Relaxed structures: Pm-3m ScPt3(110) on I41/amd CaCrO4(101)

3 cells of ScPt3(110) on 2 of CaCrO4(101), with [1-11] along [010]; the film is strained by +4.9% and −1.9% in the plane and −0.5% along its normal. The learned potential PET-MAD placed the film on the substrate, for up to three pairs of terminations. DFT then relaxed up to 6 Å on each side of the interface, with the rest of the substrate held and the rest of the film rigid, and the same atoms of each slab alone.

The interface (16 Ca, 16 Cr, 64 O, 45 Pt and 15 Sc atoms), relaxed in r2SCAN+rVV10:
156
Lattice="-4.3511 5.7582 0 -7.6205 -5.7582 0 0 0 44.8" pbc="T T F"
Ca -6.788 -5.125 6.749
O -8.465 -3.543 6.724
O -10.089 -1.422 6.719
O -4.103 -1.422 6.719
Ca -5.153 0.633 6.749
O -6.831 2.215 6.724
O -7.006 -0.758 7.241
O -1.021 -0.758 7.241
O -9.422 1.915 7.387
O -3.437 1.915 7.387
Cr -9.739 -2.834 7.455
Cr -3.754 -2.834 7.455
Cr -6.796 -0.61 8.835
Cr -0.81 -0.61 8.835
O -7.109 -5.372 8.97
O -5.474 0.386 8.97
O -9.481 -2.631 9.068
O -3.495 -2.631 9.068
O -6.542 -2.061 9.553
O -8.116 0.032 9.562
O -2.13 0.032 9.562
O -4.907 3.697 9.553
Ca -5.394 -4.075 9.942
Ca -3.759 1.683 9.942
Ca -8.446 -1.857 11.119
Ca -2.46 -1.857 11.119
O -7.329 -3.897 11.55
O -10.102 -0.228 11.55
O -4.116 -0.228 11.55
O -5.695 1.861 11.55
O -4.336 -3.277 11.874
O -2.702 2.482 11.874
O -6.75 -0.577 12.217
O -0.764 -0.577 12.217
Cr -7.067 -5.34 12.312
Cr -5.433 0.418 12.312
Cr -4.075 -3.079 13.494
Cr -2.44 2.679 13.494
O -8.743 -2.084 13.589
O -2.758 -2.084 13.589
O -6.806 -5.142 13.933
O -5.171 0.616 13.933
O -5.392 -2.433 14.257
O -8.164 1.236 14.257
O -2.178 1.236 14.257
O -3.757 3.325 14.257
Ca -7.067 -0.817 14.676
Ca -1.082 -0.817 14.676
Ca -5.709 -4.314 15.858
Ca -4.075 1.444 15.858
O -7.385 -2.699 16.277
O -8.964 -0.609 16.277
O -2.978 -0.609 16.277
O -5.75 3.06 16.277
O -7.606 -5.747 16.601
O -5.971 0.011 16.601
O -4.033 -3.048 16.945
O -2.399 2.711 16.945
Cr -8.702 -2.053 17.04
Cr -2.716 -2.053 17.04
Cr -7.344 -5.549 18.221
Cr -5.709 0.209 18.221
O -6.027 -4.554 18.316
O -4.392 1.204 18.316
O -8.44 -1.855 18.66
O -2.455 -1.855 18.66
O -5.447 -1.234 18.984
O -7.026 0.855 18.984
O -1.04 0.855 18.984
O -3.813 4.524 18.984
Ca -2.76 2.459 19.321
Ca -8.658 2.485 19.404
Ca -7.323 -1.065 20.489
Ca -5.67 4.74 20.567
O -6.182 -3.107 20.989
O -8.915 0.614 21.023
O -4.561 2.657 21.024
O -9.317 -2.742 21.252
O -7.46 3.314 21.448
O -3.069 0.502 21.491
O -5.747 0.305 21.632
O -11.518 0.184 21.686
Cr -10.238 1.236 21.755
Cr -4.449 1.282 21.915
Cr -8.953 -2.503 22.811
O -7.704 -1.429 22.782
Cr -3.086 -2.179 23.061
O -9.964 1.465 23.415
O -4.569 1.614 23.571
O -5.938 4.271 23.612
O -8.482 -3.825 23.758
O -10.145 -1.876 23.823
O -4.522 -1.595 23.783
Ca -6.408 -0.064 23.851
Ca -11.676 -0.09 24
O -7.286 2.108 24.04
Sc -4.781 -3.326 25.115
Sc -5.5 2.75 25.132
Sc -9.226 -2.993 25.559
Pt -9.19 -0.211 26.015
Pt -4.78 -0.46 26.122
Pt -1.675 -0.135 26.114
Pt -7.032 -4.503 26.932
Pt -7.05 -1.771 26.897
Pt -7.011 0.986 26.948
Pt -3.48 1.583 27.001
Pt -3.743 4.234 26.952
Pt -3.046 -2.167 27.052
Pt -5.102 -3.178 28.408
Pt -9.047 -3.075 28.404
Sc -9.225 -0.243 28.53
Pt -5.407 2.621 28.499
Sc -5.219 -0.301 28.593
Sc -1.275 -0.212 28.574
Pt -6.972 -4.54 29.867
Pt -7.165 -1.713 29.864
Pt -3.184 -1.711 29.874
Pt -7.325 1.2 29.859
Pt -3.314 1.212 29.868
Pt -3.521 4.073 29.866
Sc -9.055 -3.127 31.262
Sc -5.064 -3.127 31.262
Pt -9.235 -0.247 31.262
Pt -5.245 -0.248 31.262
Pt -1.254 -0.247 31.262
Sc -5.425 2.632 31.262
Pt -6.97 -4.566 32.66
Pt -7.15 -1.687 32.66
Pt -3.159 -1.687 32.66
Pt -7.33 1.192 32.66
Pt -3.34 1.192 32.66
Pt -3.52 4.071 32.66
Pt -9.056 -3.122 34.034
Pt -5.065 -3.122 34.034
Sc -9.235 -0.245 34.04
Sc -5.244 -0.245 34.04
Sc -1.254 -0.245 34.04
Pt -5.426 2.636 34.034
Pt -6.975 -4.567 35.39
Pt -7.145 -1.678 35.392
Pt -3.155 -1.678 35.392
Pt -7.336 1.191 35.39
Pt -3.345 1.191 35.39
Pt -3.516 4.08 35.392
Pt -9.234 -0.24 36.797
Pt -5.244 -0.24 36.797
Pt -1.253 -0.24 36.797
Sc -9.054 -3.118 36.866
Sc -5.063 -3.118 36.866
Sc -5.424 2.64 36.866
Pt -6.969 -4.513 38.085
Pt -7.15 -1.726 38.085
Pt -3.159 -1.726 38.085
Pt -7.33 1.246 38.085
Pt -3.339 1.246 38.085
Pt -3.52 4.032 38.085

The strained slab of Pm-3m ScPt3(110) alone (45 Pt and 15 Sc atoms), relaxed in r2SCAN+rVV10:
60
Lattice="-4.3511 5.7582 0 -7.6205 -5.7582 0 0 0 25.6" pbc="T T F"
Sc -9.03 -3.155 6.668
Sc -5.04 -3.155 6.668
Sc -5.4 2.603 6.668
Pt -9.21 -0.277 6.76
Pt -5.219 -0.277 6.76
Pt -1.229 -0.277 6.76
Pt -6.936 -4.561 7.844
Pt -7.133 -1.751 7.844
Pt -3.142 -1.751 7.844
Pt -7.296 1.197 7.844
Pt -3.306 1.197 7.844
Pt -3.503 4.007 7.844
Pt -9.029 -3.157 9.329
Pt -5.039 -3.157 9.329
Pt -5.399 2.602 9.329
Sc -9.209 -0.278 9.36
Sc -5.219 -0.278 9.36
Sc -1.228 -0.278 9.36
Pt -6.944 -4.59 10.727
Pt -7.123 -1.725 10.727
Pt -3.133 -1.725 10.727
Pt -7.305 1.168 10.727
Pt -3.314 1.168 10.727
Pt -3.493 4.033 10.727
Sc -9.028 -3.159 12.116
Sc -5.038 -3.159 12.116
Pt -9.208 -0.28 12.116
Pt -5.218 -0.28 12.116
Pt -1.227 -0.28 12.116
Sc -5.398 2.6 12.116
Pt -6.943 -4.598 13.514
Pt -7.123 -1.719 13.514
Pt -3.133 -1.719 13.514
Pt -7.303 1.16 13.514
Pt -3.313 1.16 13.514
Pt -3.493 4.039 13.514
Pt -9.029 -3.154 14.888
Pt -5.039 -3.154 14.888
Sc -9.208 -0.277 14.893
Sc -5.218 -0.277 14.893
Sc -1.227 -0.277 14.893
Pt -5.399 2.604 14.888
Pt -6.948 -4.599 16.243
Pt -7.119 -1.71 16.246
Pt -3.128 -1.71 16.246
Pt -7.309 1.159 16.243
Pt -3.318 1.159 16.243
Pt -3.489 4.048 16.246
Sc -9.027 -3.15 17.719
Sc -5.036 -3.15 17.719
Pt -9.207 -0.272 17.651
Pt -5.217 -0.272 17.651
Pt -1.226 -0.272 17.651
Sc -5.397 2.609 17.719
Pt -6.942 -4.545 18.939
Pt -7.123 -1.758 18.939
Pt -3.132 -1.758 18.939
Pt -7.303 1.214 18.939
Pt -3.312 1.214 18.939
Pt -3.493 4 18.939

The interface (16 Ca, 16 Cr, 64 O, 45 Pt and 15 Sc atoms), relaxed in r2SCAN+rVV10:
156
Lattice="-4.3511 5.7582 0 -7.6205 -5.7582 0 0 0 44.8" pbc="T T F"
Ca -6.788 -5.125 6.723
O -8.465 -3.543 6.698
O -10.089 -1.422 6.692
O -4.103 -1.422 6.692
Ca -5.153 0.633 6.723
O -6.831 2.215 6.698
O -7.006 -0.758 7.215
O -1.021 -0.758 7.215
Cr -9.739 -2.834 7.429
Cr -3.754 -2.834 7.429
O -9.422 1.915 7.361
O -3.437 1.915 7.361
Cr -6.796 -0.61 8.809
Cr -0.81 -0.61 8.809
O -7.109 -5.372 8.943
O -5.474 0.386 8.943
O -9.481 -2.631 9.041
O -3.495 -2.631 9.041
O -6.542 -2.061 9.527
O -8.116 0.032 9.536
O -2.13 0.032 9.536
O -4.907 3.697 9.527
Ca -5.394 -4.075 9.916
Ca -3.759 1.683 9.916
Ca -8.446 -1.857 11.092
Ca -2.46 -1.857 11.092
O -7.329 -3.897 11.523
O -10.102 -0.228 11.523
O -4.116 -0.228 11.523
O -5.695 1.861 11.523
O -4.336 -3.277 11.847
O -2.702 2.482 11.847
O -6.75 -0.577 12.191
O -0.764 -0.577 12.191
Cr -7.067 -5.34 12.286
Cr -5.433 0.418 12.286
Cr -4.075 -3.079 13.468
Cr -2.44 2.679 13.468
O -8.743 -2.084 13.562
O -2.758 -2.084 13.562
O -6.806 -5.142 13.906
O -5.171 0.616 13.906
O -5.392 -2.433 14.23
O -8.164 1.236 14.23
O -2.178 1.236 14.23
O -3.757 3.325 14.23
Ca -7.067 -0.817 14.649
Ca -1.082 -0.817 14.649
Ca -5.709 -4.314 15.831
Ca -4.075 1.444 15.831
O -7.385 -2.699 16.25
O -8.964 -0.609 16.25
O -2.978 -0.609 16.25
O -5.75 3.06 16.25
O -7.606 -5.747 16.574
O -5.971 0.011 16.574
O -4.033 -3.048 16.918
O -2.399 2.711 16.918
Cr -8.702 -2.053 17.013
Cr -2.716 -2.053 17.013
Cr -7.344 -5.549 18.195
Cr -5.709 0.209 18.195
O -6.027 -4.554 18.29
O -4.392 1.204 18.29
O -8.44 -1.855 18.634
O -2.455 -1.855 18.634
O -5.447 -1.234 18.958
O -7.026 0.855 18.958
O -1.04 0.855 18.958
O -3.813 4.524 18.958
Ca -4.386 -3.287 19.399
Ca -2.657 2.482 19.383
Ca -7.405 -0.984 20.528
Ca -5.687 4.656 20.501
O -4.57 2.601 20.805
O -2.888 0.604 21.034
O -6.252 -2.978 21.079
O -9.076 0.655 21.27
O -7.678 3.243 21.319
O -9.177 -2.343 21.532
O -5.56 0.143 21.502
O -7.414 -5.367 21.567
Cr -4.294 1.213 21.625
Cr -6.097 -4.413 21.873
Cr -7.257 3.303 22.9
O -5.79 4.063 22.873
Cr -9.167 -2.181 23.169
O -4.179 1.491 23.225
O -6.141 -4.193 23.527
O -7.719 -1.422 23.636
O -7.207 1.779 23.626
O -10.518 -1.324 23.677
O -3.968 -1.489 23.783
Ca -5.767 -0.085 23.763
Ca -0.503 0.099 23.753
O -1.646 2.084 23.949
Pt -3.084 1.563 25.596
Pt -6.518 -4.154 25.661
Pt -10.752 -1.369 25.739
Pt -7.176 -1.391 25.734
Pt -3.013 -1.231 25.659
Pt -7.211 1.727 25.708
Sc -5.192 3.026 26.908
Sc -8.806 -2.9 27.017
Sc -4.868 -2.635 27.009
Pt -0.968 0.072 26.974
Pt -5.073 0.204 26.961
Pt -8.985 0.168 27.105
Pt -3.131 1.556 28.348
Pt -6.719 -4.185 28.356
Pt -10.889 -1.352 28.372
Pt -6.925 -1.293 28.377
Pt -2.911 -1.277 28.365
Pt -7.1 1.641 28.369
Sc -5.023 0.147 29.745
Sc -1.014 0.141 29.745
Pt -8.822 -2.753 29.765
Pt -4.835 -2.718 29.762
Sc -9 0.146 29.781
Pt -5.189 3.024 29.757
Pt -6.739 -4.172 31.133
Pt -10.91 -1.293 31.133
Pt -6.92 -1.293 31.133
Pt -2.929 -1.293 31.133
Pt -7.1 1.587 31.133
Pt -3.109 1.586 31.133
Sc -8.825 -2.732 32.531
Sc -4.834 -2.732 32.531
Pt -9.005 0.147 32.531
Pt -5.014 0.147 32.531
Pt -1.024 0.147 32.531
Sc -5.195 3.026 32.531
Pt -6.734 -4.165 33.91
Pt -10.916 -1.298 33.908
Pt -6.925 -1.298 33.908
Pt -2.935 -1.298 33.908
Pt -7.094 1.593 33.91
Pt -3.104 1.593 33.91
Pt -8.826 -2.727 35.327
Pt -4.835 -2.727 35.327
Sc -9.007 0.15 35.276
Sc -5.017 0.15 35.276
Sc -1.026 0.15 35.276
Pt -5.196 3.031 35.327
Pt -6.726 -4.138 36.797
Pt -10.927 -1.321 36.797
Pt -6.937 -1.321 36.797
Pt -2.946 -1.321 36.797
Pt -7.086 1.62 36.797
Pt -3.096 1.62 36.797
Pt -9.004 0.148 37.882
Pt -5.013 0.149 37.882
Pt -1.023 0.148 37.882
Sc -8.829 -2.724 37.985
Sc -4.838 -2.724 37.985
Sc -5.199 3.034 37.985

The strained slab of Pm-3m ScPt3(110) alone (45 Pt and 15 Sc atoms), relaxed in r2SCAN+rVV10:
60
Lattice="-4.3511 5.7582 0 -7.6205 -5.7582 0 0 0 25.6" pbc="T T F"
Pt -6.781 -4.162 6.666
Pt -6.95 -1.371 6.666
Pt -2.96 -1.369 6.666
Pt -7.144 1.598 6.666
Pt -3.151 1.595 6.666
Pt -3.319 4.386 6.666
Sc -8.86 -2.767 7.879
Sc -4.87 -2.766 7.879
Sc -5.231 2.992 7.879
Pt -9.041 0.112 7.969
Pt -5.051 0.113 7.969
Pt -1.059 0.111 7.969
Pt -6.781 -4.216 9.354
Pt -10.938 -1.322 9.354
Pt -6.948 -1.322 9.354
Pt -2.957 -1.322 9.354
Pt -7.141 1.543 9.354
Pt -3.151 1.542 9.354
Pt -8.859 -2.77 10.711
Pt -4.869 -2.77 10.711
Sc -9.04 0.109 10.718
Sc -5.049 0.109 10.718
Sc -1.059 0.109 10.718
Pt -5.229 2.988 10.711
Pt -6.774 -4.211 12.087
Pt -10.944 -1.331 12.087
Pt -6.954 -1.331 12.087
Pt -2.963 -1.331 12.087
Pt -7.134 1.548 12.087
Pt -3.144 1.548 12.087
Sc -8.859 -2.771 13.485
Sc -4.868 -2.771 13.485
Pt -9.039 0.108 13.485
Pt -5.049 0.108 13.485
Pt -1.058 0.108 13.485
Sc -5.229 2.987 13.485
Pt -6.768 -4.204 14.863
Pt -10.95 -1.337 14.862
Pt -6.96 -1.337 14.862
Pt -2.969 -1.337 14.862
Pt -7.129 1.554 14.863
Pt -3.138 1.554 14.863
Sc -9.042 0.111 16.229
Sc -5.051 0.111 16.229
Sc -1.061 0.111 16.229
Pt -8.86 -2.766 16.28
Pt -4.869 -2.766 16.28
Pt -5.23 2.992 16.28
Pt -6.76 -4.177 17.75
Pt -7.12 1.581 17.75
Pt -3.13 1.581 17.75
Pt -6.971 -1.36 17.751
Pt -2.981 -1.36 17.751
Pt -3.341 4.398 17.751
Pt -9.038 0.11 18.836
Pt -5.047 0.11 18.836
Pt -1.057 0.11 18.836
Sc -8.863 -2.763 18.938
Sc -4.873 -2.763 18.938
Sc -5.233 2.995 18.938

The interface (16 Ca, 16 Cr, 64 O, 45 Pt and 15 Sc atoms), relaxed in r2SCAN+rVV10:
156
Lattice="-4.3511 5.7582 0 -7.6205 -5.7582 0 0 0 48" pbc="T T F"
O -7.112 -0.846 6.972
O -1.126 -0.846 6.972
Cr -6.838 -0.643 8.506
Cr -0.852 -0.643 8.506
O -7.182 -5.421 8.699
O -5.548 0.337 8.699
O -6.584 -2.123 9.273
O -8.195 -0.001 9.275
O -2.209 -0.001 9.275
O -4.95 3.635 9.273
Ca -9.92 1.549 9.68
Ca -3.934 1.549 9.68
Ca -8.356 -1.79 10.9
Ca -2.37 -1.79 10.9
O -7.362 -3.927 11.3
O -10.138 -0.254 11.303
O -4.152 -0.254 11.303
O -5.727 1.831 11.3
O -4.326 -3.268 11.568
O -2.691 2.49 11.568
O -6.759 -0.587 11.981
Cr -11.439 0.401 12.045
Cr -5.453 0.401 12.045
O -5.124 5.171 11.981
Cr -4.09 -3.091 13.192
Cr -2.456 2.668 13.192
O -8.774 -2.105 13.309
O -2.788 -2.105 13.309
O -6.806 -5.142 13.635
O -5.171 0.616 13.635
O -5.392 -2.433 13.959
O -8.164 1.236 13.959
O -2.178 1.236 13.959
O -3.757 3.325 13.959
Ca -7.067 -0.817 14.378
Ca -1.082 -0.817 14.378
Ca -5.709 -4.314 15.56
Ca -4.075 1.444 15.56
O -7.385 -2.699 15.979
O -8.964 -0.609 15.979
O -2.978 -0.609 15.979
O -5.75 3.06 15.979
O -7.606 -5.747 16.303
O -5.971 0.011 16.303
O -4.033 -3.048 16.647
O -2.399 2.711 16.647
Cr -8.702 -2.053 16.742
Cr -2.716 -2.053 16.742
Cr -7.344 -5.549 17.924
Cr -5.709 0.209 17.924
O -6.027 -4.554 18.019
O -4.392 1.204 18.019
O -8.44 -1.855 18.363
O -2.455 -1.855 18.363
O -5.447 -1.234 18.687
O -7.026 0.855 18.687
O -1.04 0.855 18.687
O -3.813 4.524 18.687
Ca -4.351 -3.288 19.106
Ca -2.716 2.47 19.106
Ca -7.344 -1.026 20.288
Ca -1.358 -1.026 20.288
O -6.248 -3.08 20.707
O -9.02 0.589 20.707
O -3.034 0.589 20.707
O -4.613 2.679 20.707
O -9.241 -2.459 21.031
O -3.255 -2.459 21.031
O -11.609 0.237 21.34
O -5.666 0.276 21.338
Cr -10.314 1.249 21.469
Cr -4.338 1.241 21.456
Cr -8.896 -2.308 22.618
Cr -3.078 -2.188 22.638
O -7.564 -1.344 22.692
O -1.81 -1.147 22.706
O -10.083 1.405 23.113
O -4.102 1.367 23.098
O -8.629 -3.754 23.384
O -10.148 -1.651 23.459
O -4.412 -1.605 23.471
O -7.093 2.17 23.459
Ca -6.096 0.084 23.63
Ca -4.317 5.627 23.606
Ca -2.769 2.154 24.892
O -4.748 3.483 24.897
Ca -4.53 -3.418 25.022
O -7.936 0.129 25.226
O -1.529 0.132 25.427
Cr -5.733 4.304 25.919
O -6.581 -2.276 26.189
Cr -7.976 -1.226 26.205
O -9.537 -2.027 26.448
O -7.237 3.551 26.352
O -4.899 4.229 27.415
O -7.734 -0.617 27.792
Sc -2.983 3.82 28.259
Sc -6.366 -2.141 28.355
Sc -6.796 3.718 28.422
Pt -10.693 0.916 28.747
Pt -6.569 0.939 28.68
Pt -2.718 0.981 28.694
Pt -8.402 -3.347 29.78
Pt -4.553 -0.613 29.756
Pt -8.708 2.363 29.795
Pt -8.63 -0.553 29.852
Pt -0.663 -0.482 29.902
Pt -4.784 2.376 29.884
Pt -6.484 -1.967 31.223
Pt -2.865 3.783 31.201
Sc -10.656 0.935 31.323
Sc -6.659 0.906 31.305
Sc -2.697 0.937 31.307
Pt -6.857 3.795 31.265
Pt -8.579 -0.524 32.633
Pt -4.585 -0.534 32.647
Pt -8.4 -3.371 32.657
Pt -8.756 2.374 32.658
Pt -4.75 2.38 32.671
Pt -4.955 5.235 32.667
Sc -10.484 -1.953 34.038
Sc -6.493 -1.953 34.038
Pt -10.664 0.926 34.038
Pt -6.674 0.926 34.038
Pt -2.683 0.926 34.038
Sc -6.854 3.805 34.038
Pt -8.398 -3.393 35.436
Pt -8.579 -0.514 35.436
Pt -4.588 -0.514 35.436
Pt -8.759 2.365 35.436
Pt -4.768 2.365 35.436
Pt -4.949 5.245 35.436
Pt -10.485 -1.949 36.81
Pt -6.494 -1.949 36.81
Sc -10.664 0.929 36.816
Sc -6.673 0.929 36.816
Sc -2.683 0.929 36.816
Pt -6.855 3.809 36.81
Pt -8.404 -3.393 38.166
Pt -8.574 -0.505 38.169
Pt -4.584 -0.505 38.169
Pt -8.764 2.365 38.166
Pt -4.774 2.365 38.166
Pt -4.944 5.253 38.169
Sc -10.483 -1.944 39.642
Sc -6.492 -1.944 39.642
Pt -10.663 0.934 39.573
Pt -6.672 0.933 39.573
Pt -2.682 0.934 39.573
Sc -6.853 3.814 39.642
Pt -8.398 -3.339 40.861
Pt -8.578 -0.552 40.862
Pt -4.588 -0.552 40.862
Pt -8.759 2.419 40.861
Pt -4.768 2.419 40.861
Pt -4.948 5.206 40.862
